Relaxed crystal structures

Fe3Si (Fm-3m), relaxed in OFR2:
{"group": "Fm-3m", "cell": {"a": 5.541}, "sites": [["Fe", "4a", 0, 0, 0], ["Fe", "8c", 0.25, 0.25, 0.25], ["Si", "4b", 0.5, 0.5, 0.5]]}
